Relaxed structures from a DFT study of these cases:
- solid C9H18N3O6Sb (SMILES CN(C)C(=O)[O][Sb]([O]C(=O)N(C)C)[O]C(=O)N(C)C); molecular crystal, 4 formula units per primitive cell
- gaseous C9H18N3O6Sb (SMILES CN(C)C(=O)[O][Sb]([O]C(=O)N(C)C)[O]C(=O)N(C)C); 4 formula units per primitive cell

They can include metastable forms, forms that only their symmetry keeps from distorting, and reference structures, such as a clean host or a free molecule. Many lattices were held, and may come from another functional.

The crystal (C9H18N3O6Sb), relaxed in rev-vdW-DF2 with the lattice free:
{"group": "P2_1/c", "cell": {"a": 8.701, "b": 14.121, "c": 11.767, "beta": 108.28}, "sites": [["C", "4e", 0.0003, 0.1435, 0.603], ["C", "4e", 0.0339, 0.6025, 0.4404], ["C", "4e", 0.1308, 0.5065, 0.1863], ["C", "4e", 0.1618, 0.0033, 0.4043], ["C", "4e", 0.1649, 0.6634, 0.6456], ["C", "4e", 0.2577, 0.2412, 0.9], ["C", "4e", 0.2981, 0.5412, 0.5607], ["C", "4e", 0.4288, 0.1564, 0.3271], ["C", "4e", 0.4889, 0.1664, 0.5437], ["H", "4e", 0.0316, 0.5369, 0.3903], ["H", "4e", 0.0369, 0.6623, 0.3813], ["H", "4e", 0.0382, 0.6525, 0.995], ["H", "4e", 0.0606, 0.6423, 0.6744], ["H", "4e", 0.0769, 0.1077, 0.0336], ["H", "4e", 0.0843, 0.6834, 0.8621], ["H", "4e", 0.1228, 0.1718, 0.6429], ["H", "4e", 0.1455, 0.2264, 0.3412], ["H", "4e", 0.1461, 0.0788, 0.4185], ["H", "4e", 0.1481, 0.7378, 0.6161], ["H", "4e", 0.2217, 0.5043, 0.8347], ["H", "4e", 0.2394, 0.5289, 0.9876], ["H", "4e", 0.242, 0.2233, 0.9864], ["H", "4e", 0.2767, 0.6574, 0.7209], ["H", "4e", 0.2823, 0.1757, 0.8579], ["H", "4e", 0.388, 0.6969, 0.9334], ["H", "4e", 0.4291, 0.194, 0.6063], ["H", "4e", 0.5, 0.089, 0.5544], ["N", "4e", 0.0042, 0.5434, 0.868], ["N", "4e", 0.1743, 0.6022, 0.5484], ["N", "4e", 0.3924, 0.1919, 0.4218], ["O", "4e", 0.1294, 0.5955, 0.2051], ["O", "4e", 0.2708, 0.0391, 0.7221], ["O", "4e", 0.3067, 0.012, 0.9757], ["O", "4e", 0.3491, 0.1751, 0.2193], ["O", "4e", 0.4112, 0.5401, 0.6669], ["O", "4e", 0.4438, 0.5984, 0.1482], ["Sb", "4e", 0.4212, 0.5693, 0.3183]]}

A free molecule (9 C, 18 H, 3 N, 6 O and 1 Sb atoms), relaxed in rev-vdW-DF2:
37
pbc="F F F"
H 2.154 3.164 4.251
H 1.91 4.183 2.801
H 3.034 2.785 2.734
H -1.039 1.886 2.752
H -0.606 3.625 2.796
H -0.386 2.614 4.254
H -2.768 -1.801 -1.144
H -4.183 -1.954 -0.055
H -3.57 -3.389 -0.926
H -2.104 -3.704 2.508
H -3.147 -4.584 1.343
H -3.78 -3.144 2.195
H 0.261 1.964 -4.171
H 1.992 2.351 -3.948
H 0.911 2.239 -2.523
H 1.928 -1.375 -4.339
H 0.901 -0.261 -5.302
H 2.638 0.099 -5.074
O 2.444 0.894 1.557
O -0.319 -2.493 1.697
O 1.69 -1.463 -2.049
O 0.248 0.449 1.57
O -0.713 -1.467 -0.256
O 1.125 0.489 -1.106
C 1.276 1.202 1.937
C -1.112 -2.244 0.742
C 1.424 -0.232 -2.177
N 1.013 2.28 2.716
N -2.373 -2.739 0.682
N 1.43 0.403 -3.375
Sb 1.239 -0.994 0.391
C 2.09 3.151 3.149
C -0.331 2.617 3.152
C -3.271 -2.453 -0.424
C -2.878 -3.591 1.743
C 1.131 1.818 -3.508
C 1.742 -0.326 -4.591

A free molecule (9 C, 18 H, 3 N, 6 O and 1 Sb atoms), relaxed in rev-vdW-DF2:
37
pbc="F F F"
H 4.337 1.714 1.98
H 3.799 0.011 1.821
H 4.366 0.634 3.404
H 1.192 2.607 3.781
H 2.729 3.318 3.184
H 2.735 2.268 4.631
H -3.831 2.21 0.212
H -3.897 2.635 -1.53
H -3.173 3.778 -0.359
H -0.213 2.041 -1.86
H -0.927 3.67 -1.643
H -1.651 2.528 -2.813
H -1.784 -4.868 -2.682
H -1.566 -3.461 -3.764
H -2.547 -3.297 -2.27
H 1.586 -3.484 -1.761
H 0.807 -4.986 -2.355
H 0.983 -3.581 -3.446
O 0.18 0.918 2.595
O -2.371 0.565 0.914
O -1.728 -2.094 -0.491
O 1.591 -0.465 1.557
O -0.444 0.499 -0.212
O 0.486 -2.209 -0.231
C 1.382 0.58 2.322
C -1.638 1.04 -0.003
C -0.6 -2.548 -0.884
N 2.449 1.267 2.798
N -2.007 2.078 -0.787
N -0.489 -3.372 -1.956
Sb -0.512 -0.973 1.266
C 3.813 0.883 2.482
C 2.264 2.43 3.646
C -3.301 2.71 -0.604
C -1.149 2.606 -1.833
C -1.664 -3.771 -2.709
C 0.794 -3.883 -2.402
